Relaxed point defects in TiFeBe2 (Fm-3m)

Each is one defect in a periodic cell, named by the atoms that it adds and removes. Nearby atoms may have rearranged, and its site needn't be the most stable one. Unless it was free, the lattice is the bulk crystal's, which may come from another functional.

One Ti vacancy (Be32Fe16Ti15, net moment 1.4 μB), relaxed in r2SCAN:
63
Lattice="5.5929 -5.5929 -5.5406 5.5929 -5.5929 5.5406 -5.6314 -5.6314 5.5406" pbc="T T T"
Be 4.483 -6.703 -4.423
Be 6.964 -9.681 -1.437
Be 1.505 -4.221 -1.437
Be 4.123 -7.063 -1.322
Be 6.997 -7.09 -1.304
Be 4.096 -4.189 -1.304
Ti 5.573 -11.18 0
Ti 2.621 -8.565 0
Fe 5.545 -8.432 0
Ti 0.006 -5.613 0
Fe 2.754 -5.641 0
Ti 5.575 -5.611 0
Be 1.058 -10.128 1.11
Be 10.024 -10.071 1.116
Be 1.115 -1.162 1.116
Be 4.123 -7.063 1.322
Be 6.997 -7.09 1.304
Be 4.096 -4.189 1.304
Be 4.206 -9.779 1.438
Be 6.964 -9.681 1.437
Be 1.407 -6.98 1.438
Be 1.505 -4.221 1.437
Be 4.281 -12.592 1.51
Be -1.406 -6.905 1.51
Ti 8.483 -11.209 2.65
Ti -0.023 -2.703 2.65
Ti 2.623 -11.193 2.672
Ti -0.007 -8.563 2.672
Fe 2.802 -13.977 2.77
Fe 5.641 -11.138 2.77
Fe -2.791 -8.384 2.77
Fe 2.786 -8.4 2.787
Fe 0.048 -5.545 2.77
Fe -0.034 -11.22 2.866
Ti 5.57 -8.296 2.891
Ti 2.89 -5.616 2.891
Be 4.187 -12.498 4.031
Be -1.312 -6.999 4.031
Be 7 -12.573 4.103
Be 4.096 -9.908 4.136
Be 1.278 -7.09 4.136
Be -1.387 -4.186 4.103
Be 1.444 -9.742 4.265
Be 6.708 -6.754 4.425
Be 4.483 -6.703 4.423
Be 4.431 -4.478 4.425
Ti 2.904 -14.085 5.541
Fe 5.518 -13.94 5.541
Fe 2.752 -11.278 5.541
Fe 5.572 -8.511 5.541
Fe -0.092 -8.433 5.541
Ti -2.9 -8.282 5.541
Ti 2.921 -8.265 5.541
Fe -2.754 -5.668 5.541
Fe 2.675 -5.614 5.541
Be 1.444 -9.742 6.816
Be 4.096 -9.908 6.945
Be 1.278 -7.09 6.945
Fe -0.034 -11.22 8.215
Fe 2.786 -8.4 8.295
Ti 2.623 -11.193 8.409
Ti -0.007 -8.563 8.409
Be 1.058 -10.128 9.971

One Fe vacancy (Be32Fe15Ti16, net moment 1.5 μB), relaxed in r2SCAN:
63
Lattice="5.5929 -5.5929 -5.5406 5.5929 -5.5929 5.5406 -5.6314 -5.6314 5.5406" pbc="T T T"
Be 4.312 -6.874 -4.18
Fe 2.848 -8.337 -2.77
Be 6.91 -7.105 -1.378
Be 4.312 -6.874 -1.361
Be 4.08 -4.276 -1.378
Ti 2.821 -8.365 -0.089
Fe 2.701 -11.221 0.016
Ti 5.676 -11.102 0
Fe -0.036 -8.485 0.016
Fe 5.538 -8.48 -0.025
Fe 2.706 -5.648 -0.025
Ti 0.083 -5.509 0
Ti 0.122 -11.064 0.072
Be 4.305 -6.881 1.167
Be 4.06 -9.894 1.346
Be 1.292 -7.126 1.346
Be 6.86 -7.084 1.337
Be 4.101 -4.325 1.337
Be 9.673 -9.869 1.378
Be 1.317 -1.513 1.378
Be 7.031 -9.671 1.516
Be 1.515 -4.155 1.516
Be 1.566 -9.619 1.565
Fe 2.842 -13.989 2.77
Ti 2.759 -11.373 2.77
Ti 8.337 -11.289 2.77
Fe 0.06 -11.126 2.77
Fe 5.558 -11.13 2.77
Ti -0.188 -8.427 2.77
Ti 5.383 -8.375 2.77
Fe -2.804 -8.344 2.77
Ti 2.811 -5.803 2.77
Fe 0.056 -5.628 2.77
Fe 5.573 -5.612 2.77
Ti -0.103 -2.848 2.77
Be 7.031 -9.671 4.024
Be 1.566 -9.619 3.976
Be 1.515 -4.155 4.024
Be 6.845 -12.682 4.127
Be -1.497 -4.341 4.127
Be 4.258 -12.547 4.248
Be 4.06 -9.894 4.194
Be 1.292 -7.126 4.194
Be 6.86 -7.084 4.204
Be -1.361 -6.928 4.248
Be 4.101 -4.325 4.204
Be 4.305 -6.881 4.373
Ti 2.774 -14.004 5.541
Fe 2.701 -11.221 5.525
Ti 0.122 -11.064 5.468
Fe -0.036 -8.485 5.525
Ti -2.818 -8.411 5.541
Fe 5.538 -8.48 5.566
Ti 2.821 -8.365 5.63
Fe 2.706 -5.648 5.566
Be 4.232 -12.521 6.833
Be -1.335 -6.954 6.833
Be 4.096 -9.934 6.954
Be 1.252 -7.089 6.954
Be 1.446 -9.74 7.075
Ti 2.723 -11.358 8.311
Ti -0.172 -8.463 8.311
Be 1.446 -9.74 9.547

One Be vacancy (Be31Fe16Ti16, net moment 1.3 μB), relaxed in r2SCAN:
63
Lattice="5.5929 -5.5929 -5.5406 5.5929 -5.5929 5.5406 -5.6314 -5.6314 5.5406" pbc="T T T"
Ti 5.515 -8.372 -2.734
Ti 2.814 -5.671 -2.734
Fe 5.557 -5.629 -2.721
Be 7.073 -9.725 -1.436
Be 1.461 -4.113 -1.436
Be 4.021 -9.719 -1.34
Be 1.467 -7.165 -1.34
Be 3.976 -7.21 -1.193
Ti 5.545 -5.641 -0.068
Fe 5.585 -8.452 -0.023
Fe 2.734 -5.601 -0.023
Ti 0.301 -10.884 0.276
Ti 2.501 -8.685 0.321
Be 9.635 -9.842 1.348
Be 4.139 -7.047 1.274
Be 1.343 -1.551 1.348
Be 4.266 -9.87 1.418
Be 7.016 -9.729 1.432
Be 6.906 -7.04 1.357
Be 1.316 -6.92 1.418
Be 4.146 -4.28 1.357
Be 1.457 -4.17 1.432
Be 4.179 -12.45 1.513
Be -1.264 -7.007 1.513
Ti 2.455 -10.96 2.503
Ti 0.225 -8.731 2.503
Ti 5.484 -14.009 2.793
Fe 5.675 -11.165 2.793
Fe 2.828 -8.358 2.833
Ti 5.497 -8.356 2.824
Ti -2.823 -5.702 2.793
Ti 2.83 -5.688 2.824
Fe 0.02 -5.511 2.793
Be 4.017 -12.368 3.937
Be -1.183 -7.169 3.937
Be 1.442 -12.613 4.086
Be 4.058 -9.957 4.11
Be -1.427 -9.744 4.086
Be 1.229 -7.128 4.11
Be 1.399 -9.786 4.301
Be 6.845 -6.991 4.275
Be 4.195 -4.34 4.275
Be 4.418 -6.768 4.39
Fe 5.486 -13.973 5.483
Ti 2.813 -13.94 5.525
Ti 5.593 -11.215 5.468
Fe 5.553 -8.499 5.55
Ti -2.754 -8.373 5.525
Ti 2.837 -8.348 5.52
Fe -2.787 -5.7 5.483
Ti -0.029 -5.592 5.468
Fe 2.687 -5.633 5.55
Fe 2.741 -11.275 5.588
Fe -0.089 -8.445 5.588
Be 4.309 -6.877 6.797
Be 4.14 -9.883 6.908
Be 1.388 -9.798 6.924
Be 1.303 -7.046 6.908
Fe 2.807 -8.379 8.226
Fe 2.76 -13.936 8.296
Fe -0.029 -11.215 8.292
Fe -2.75 -8.426 8.296
Be 1.449 -9.737 9.54
